Relaxed structures: Pnma Sr3GeO(010) on P42/nmc HfO2(001)

1 cell of Sr3GeO(010) on 4 of HfO2(001), with [100] along [100]; the film is strained by +0.2% and +0.0% in the plane and +0.1% along its normal. The learned potential PET-MAD placed the film on the substrate, for up to three pairs of terminations. DFT then relaxed up to 6 Å on each side of the interface, with the rest of the substrate held and the rest of the film rigid, and the same atoms of each slab alone.

The interface (10 Ge, 28 Hf, 66 O and 30 Sr atoms), relaxed in r2SCAN+rVV10:
134
Lattice="7.1284 0 0 0 7.1284 0 0 0 57.6" pbc="T T F"
O 1.755 0.008 6.729
O 5.319 0.008 6.729
O 1.755 3.572 6.729
O 5.319 3.572 6.729
Hf 1.76 1.789 7.673
Hf 5.324 1.789 7.673
Hf 1.76 5.354 7.673
Hf 5.324 5.354 7.673
O 3.543 1.791 8.607
O 7.107 1.791 8.607
O 3.543 5.355 8.607
O 7.107 5.355 8.607
O 1.761 0.007 9.338
O 5.325 0.007 9.338
O 1.761 3.571 9.338
O 5.325 3.571 9.338
Hf 3.541 0.001 10.311
Hf 7.105 0.001 10.311
Hf 3.541 3.565 10.311
Hf 7.105 3.565 10.311
O 3.56 1.783 11.31
O 7.124 1.783 11.31
O 3.56 5.347 11.31
O 7.124 5.347 11.31
O 1.784 0 11.908
O 5.348 0 11.908
O 1.784 3.564 11.908
O 5.348 3.564 11.908
Hf 1.782 1.782 12.921
Hf 5.346 1.782 12.921
Hf 1.782 5.346 12.921
Hf 5.346 5.346 12.921
O 0 1.782 13.96
O 3.564 1.782 13.96
O 0 5.346 13.96
O 3.564 5.346 13.96
O 1.782 0 14.459
O 5.346 0 14.459
O 1.782 3.564 14.459
O 5.346 3.564 14.459
Hf 0 0 15.498
Hf 3.564 0 15.498
Hf 0 3.564 15.498
Hf 3.564 3.564 15.498
O 0 1.782 16.536
O 3.564 1.782 16.536
O 0 5.346 16.536
O 3.564 5.346 16.536
O 1.782 0 17.035
O 5.346 0 17.035
O 1.782 3.564 17.035
O 5.346 3.564 17.035
Hf 1.782 1.782 18.074
Hf 5.346 1.782 18.074
Hf 1.782 5.346 18.074
Hf 5.346 5.346 18.074
O 3.559 5.52 19.034
O 3.573 1.787 19.108
O 7.113 1.955 19.073
O 0.006 5.316 19.088
O 1.709 0.097 19.639
O 5.412 0.035 19.72
O 1.846 3.583 19.675
O 5.319 3.677 19.751
Hf 3.53 0.013 20.59
Hf 0.024 3.575 20.627
Hf 3.566 3.526 20.735
Hf 7.122 7.099 20.807
O 3.549 5.366 21.53
O 0.313 5.29 21.626
O 3.994 1.76 21.655
O 7.115 1.842 21.719
O 1.926 0.127 22.193
O 2.038 3.457 22.403
O 5.655 7.006 22.611
O 5.49 3.685 22.837
Hf 2.027 5.39 23.1
Hf 1.756 1.743 23.332
Hf 5.355 1.76 23.345
Hf 5.643 5.402 23.9
O 3.598 5.659 24.203
O 3.509 1.572 24.317
O 0.54 5.764 24.299
O 0.083 1.677 24.386
O 5.585 5.643 25.87
Sr 3.669 6.96 26.3
Sr 0.134 0.11 26.377
Sr 5.691 4.748 28.204
Ge 5.42 1.688 28.398
Sr 2.158 2.566 28.433
Ge 1.898 5.611 28.52
Sr 0.122 0.294 30.556
Sr 3.719 7.097 30.582
O 2.074 2 30.862
O 5.639 5.443 30.907
Sr 0.465 3.919 31.245
Sr 4.042 3.552 31.256
Sr 2.017 1.545 33.413
Ge 5.776 1.974 33.413
Ge 2.207 5.481 33.413
Sr 5.604 5.899 33.414
Sr 4.038 3.537 35.637
Sr 0.472 3.901 35.646
O 2.07 1.935 35.933
O 5.636 5.498 35.934
Sr 0.1 0.338 36.23
Sr 3.665 7.09 36.22
Ge 5.493 1.897 38.455
Sr 2.126 2.324 38.455
Sr 5.666 5.1 38.454
Ge 1.937 5.511 38.454
Sr 0.103 0.336 40.68
Sr 3.669 7.092 40.688
O 2.072 1.933 40.976
O 5.636 5.501 40.975
Sr 4.04 3.536 41.271
Sr 0.472 3.902 41.262
Sr 2.017 1.545 43.495
Ge 5.776 1.974 43.496
Ge 2.207 5.481 43.495
Sr 5.604 5.899 43.496
Sr 4.075 3.518 45.691
Sr 0.481 3.945 45.696
O 5.625 5.452 45.98
O 2.054 1.997 46.05
Sr 0.063 0.332 46.388
Sr 3.659 7.05 46.365
Ge 5.328 1.716 48.506
Sr 2.189 2.553 48.52
Ge 1.834 5.614 48.47
Sr 5.736 4.734 48.789
Sr 0.022 0.211 50.573
Sr 3.681 6.919 50.639
O 5.568 5.855 50.818

The strained slab of Pnma Sr3GeO(010) alone (10 Ge, 10 O and 30 Sr atoms), relaxed in r2SCAN+rVV10:
50
Lattice="7.1284 0 0 0 7.1284 0 0 0 38.4" pbc="T T F"
O 5.585 5.869 6.826
Sr 3.689 6.916 7.032
Sr 0.015 0.252 7.098
Sr 5.749 4.78 8.888
Ge 5.362 1.725 9.177
Sr 2.188 2.567 9.18
Ge 1.855 5.661 9.202
Sr 0.093 0.337 11.294
Sr 3.693 7.076 11.319
O 2.076 2.018 11.604
O 5.645 5.477 11.684
Sr 4.082 3.547 11.983
Sr 0.482 3.957 11.979
Sr 2.028 1.568 14.156
Ge 5.787 1.997 14.157
Ge 2.219 5.504 14.156
Sr 5.615 5.922 14.157
Sr 4.049 3.56 16.38
Sr 0.483 3.925 16.389
O 2.081 1.958 16.677
O 5.647 5.522 16.677
Sr 0.111 0.361 16.973
Sr 3.677 7.114 16.963
Ge 5.504 1.921 19.198
Sr 2.137 2.347 19.198
Sr 5.678 5.123 19.197
Ge 1.948 5.535 19.197
Sr 0.114 0.359 21.423
Sr 3.68 7.115 21.431
O 2.083 1.956 21.719
O 5.647 5.524 21.718
Sr 4.051 3.559 22.014
Sr 0.483 3.926 22.005
Sr 2.028 1.568 24.238
Ge 5.787 1.997 24.239
Ge 2.219 5.504 24.238
Sr 5.615 5.922 24.239
Sr 4.086 3.542 26.434
Sr 0.492 3.968 26.439
O 5.637 5.475 26.723
O 2.065 2.021 26.794
Sr 0.074 0.355 27.131
Sr 3.671 7.073 27.108
Ge 5.34 1.74 29.249
Ge 1.845 5.637 29.213
Sr 2.2 2.576 29.263
Sr 5.747 4.757 29.532
Sr 0.034 0.235 31.316
Sr 3.692 6.943 31.383
O 5.579 5.879 31.561
